Relaxed crystal structures

MgV5O10 (P1), relaxed in r2SCAN+U:
{"group": "P1", "cell": {"a": 5.267, "b": 5.523, "c": 7.22, "alpha": 78.64, "beta": 69.79, "gamma": 62.59}, "sites": [["Mg", "1a", 0, 0, 0], ["V", "1a", 0.1408, 0.5162, 0.8215], ["V", "1a", 0.4001, 0.0612, 0.2261], ["V", "1a", 0.5473, 0.557, 0.0556], ["V", "1a", 0.7141, 0.5426, 0.6037], ["V", "1a", 0.832, 0.0342, 0.4527], ["O", "1a", 0.0336, 0.2451, 0.4356], ["O", "1a", 0.2005, 0.8476, 0.2256], ["O", "1a", 0.3011, 0.2998, 0.0416], ["O", "1a", 0.3668, 0.7194, 0.8391], ["O", "1a", 0.5135, 0.3274, 0.625], ["O", "1a", 0.6008, 0.816, 0.4351], ["O", "1a", 0.6705, 0.2284, 0.2254], ["O", "1a", 0.7626, 0.771, 0.0335], ["O", "1a", 0.9016, 0.3361, 0.8277], ["O", "1a", 0.9427, 0.7607, 0.6206]]}

PdV2O6 (P-1), relaxed in r2SCAN+U:
{"group": "P-1", "cell": {"a": 5.159, "b": 3.627, "c": 6.772, "alpha": 94.61, "beta": 96.83, "gamma": 80.94}, "sites": [["Pd", "1a", 0, 0, 0], ["V", "2i", 0.4679, 0.7767, 0.6812], ["O", "2i", 0.1652, 0.8634, 0.7516], ["O", "2i", 0.6904, 0.7793, 0.8796], ["O", "2i", 0.4905, 0.737, 0.3926]]}
